Relaxed structures: Fd-3m Si(110) on I-42d CuGaSe2(110)

2 cells of Si(110) on 1 of CuGaSe2(110), with [1-12] along [1-11]; the film is strained by +3.0% and +1.6% in the plane and −0.9% along its normal. The learned potential PET-MAD placed the film on the substrate, for up to three pairs of terminations. DFT then relaxed up to 6 Å on each side of the interface, with the rest of the substrate held and the rest of the film rigid, and the same atoms of each slab alone.

The strained slab of Fd-3m Si(110) alone (H4Si48), relaxed in r2SCAN+rVV10:
52
Lattice="6.7912 0 0 -2.1829 6.4309 0 0 0 35.84" pbc="T T F"
Si -0.826 2.97 6.82
Si 1.478 6.185 6.82
Si 3.934 1.992 7.467
Si -0.553 5.207 7.467
Si 0.23 2.213 8.789
Si 2.439 3.065 8.835
Si 2.534 5.429 8.789
Si -2.049 6.28 8.835
Si 3.662 2.188 10.706
Si -0.88 3.009 10.71
Si -0.826 5.403 10.706
Si 1.423 6.224 10.71
Si 0.258 2.193 12.616
Si 2.51 3.012 12.615
Si 2.562 5.408 12.616
Si -1.977 6.228 12.615
Si 3.653 2.193 14.518
Si -0.885 3.012 14.517
Si -0.834 5.408 14.518
Si 1.419 6.228 14.517
Si 0.258 2.193 16.42
Si 2.51 3.012 16.419
Si 2.562 5.408 16.42
Si -1.977 6.228 16.419
Si 3.653 2.193 18.322
Si -0.885 3.012 18.321
Si -0.834 5.408 18.322
Si 1.419 6.228 18.321
Si 0.258 2.193 20.224
Si 2.51 3.012 20.223
Si 2.562 5.408 20.224
Si -1.977 6.228 20.223
Si 3.653 2.193 22.126
Si -0.885 3.012 22.125
Si -0.834 5.408 22.126
Si 1.419 6.228 22.125
Si 0.259 2.194 24.02
Si 2.509 3.015 24.02
Si 2.563 5.409 24.02
Si -1.978 6.231 24.02
Si 3.66 2.194 25.911
Si -0.891 3.02 25.911
Si -0.827 5.409 25.911
Si 1.413 6.235 25.911
Si 0.275 2.186 27.774
Si 2.494 3.032 27.773
Si 2.579 5.402 27.774
Si -1.993 6.247 27.773
H 3.165 2.553 29.02
H -0.396 2.668 29.02
H -1.322 5.769 29.02
H 1.908 5.883 29.02
